Relaxed surfaces of MoRu2 (Cmcm)

Miller indices refer to the conventional cell with roughly a = 8.2 Å, b = 4.8 Å, c = 4.3 Å. A slab's termination, or an adsorbate's site, needn't be the most stable one. Unless it was free, the lattice is the bulk crystal's, which may come from another functional.

A (001) slab (4 Mo and 8 Ru atoms), relaxed in RPBE:
12
Lattice="4.7994 0 0 2.3997 4.1736 0 0 0 21.1589" pbc="T T F"
Mo 3.215 0 7.389
Ru 0.805 1.385 7.363
Ru 3.204 2.789 7.363
Mo 1.552 0 9.442
Ru 3.983 1.395 9.409
Ru 6.383 2.779 9.409
Mo 3.247 0 11.717
Ru 0.816 1.395 11.75
Ru 3.216 2.779 11.75
Mo 1.585 0 13.77
Ru 3.995 1.385 13.795
Ru 6.395 2.789 13.795

A (001) slab with CO added as an adsorbate (1 C, 12 Mo, 1 O and 24 Ru atoms), relaxed in RPBE with the first 18 atoms held:
38
Lattice="7.1991 4.1736 0 -7.1991 4.1736 0 0 0 21.1589" pbc="T T F"
Ru 0.805 1.385 6.113
Ru -1.595 2.789 6.113
Ru 3.204 2.789 6.113
Mo -3.984 4.174 6.139
Mo 0.815 4.174 6.139
Mo 5.614 4.174 6.139
Ru -1.595 5.558 6.113
Ru 3.204 5.558 6.113
Ru 0.805 6.962 6.113
Ru -0.816 1.395 8.159
Ru -3.216 2.779 8.159
Ru 1.584 2.779 8.159
Mo -5.647 4.174 8.192
Mo -0.848 4.174 8.192
Mo 3.952 4.174 8.192
Ru -3.216 5.568 8.159
Ru 1.584 5.568 8.159
Ru -0.816 6.953 8.159
Ru 0.815 1.395 10.495
Ru -1.578 2.774 10.487
Ru 3.216 2.782 10.488
Mo -3.946 4.169 10.457
Mo 0.853 4.176 10.46
Mo 5.648 4.164 10.465
Ru -1.58 5.575 10.485
Ru 3.219 5.573 10.495
Ru 0.824 6.954 10.493
Ru -3.231 2.815 12.539
Ru 1.62 2.797 12.539
Mo -5.617 4.168 12.511
Mo -0.81 4.173 12.513
Mo 3.999 4.175 12.506
Ru -3.2 5.567 12.529
Ru 1.598 5.562 12.526
Ru -0.816 6.943 12.537
Ru -0.788 1.431 12.698
C -0.907 1.281 14.591
O -0.978 1.202 15.754

A (001) slab with CO added as an adsorbate (1 C, 12 Mo, 1 O and 24 Ru atoms), relaxed in RPBE with the first 18 atoms held:
38
Lattice="7.1991 4.1736 0 -7.1991 4.1736 0 0 0 21.1589" pbc="T T F"
Ru 0.805 1.385 6.113
Ru -1.595 2.789 6.113
Ru 3.204 2.789 6.113
Mo -3.984 4.174 6.139
Mo 0.815 4.174 6.139
Mo 5.614 4.174 6.139
Ru -1.595 5.558 6.113
Ru 3.204 5.558 6.113
Ru 0.805 6.962 6.113
Ru -0.816 1.395 8.159
Ru -3.216 2.779 8.159
Ru 1.584 2.779 8.159
Mo -5.647 4.174 8.192
Mo -0.848 4.174 8.192
Mo 3.952 4.174 8.192
Ru -3.216 5.568 8.159
Ru 1.584 5.568 8.159
Ru -0.816 6.953 8.159
Ru 0.819 1.397 10.488
Ru -1.577 2.784 10.491
Ru 3.211 2.772 10.474
Mo -3.95 4.174 10.51
Mo 0.852 4.174 10.466
Mo 5.648 4.174 10.452
Ru -1.577 5.564 10.491
Ru 3.211 5.575 10.475
Ru 0.819 6.95 10.488
Ru -0.806 1.387 12.52
Ru 1.591 2.789 12.534
Mo -5.648 4.173 12.533
Mo -0.781 4.174 12.521
Mo 3.981 4.173 12.492
Ru 1.591 5.558 12.534
Ru -0.806 6.96 12.52
Ru -3.194 2.767 12.624
Ru -3.194 5.579 12.625
C -3.614 4.172 14.071
O -3.929 4.171 15.231
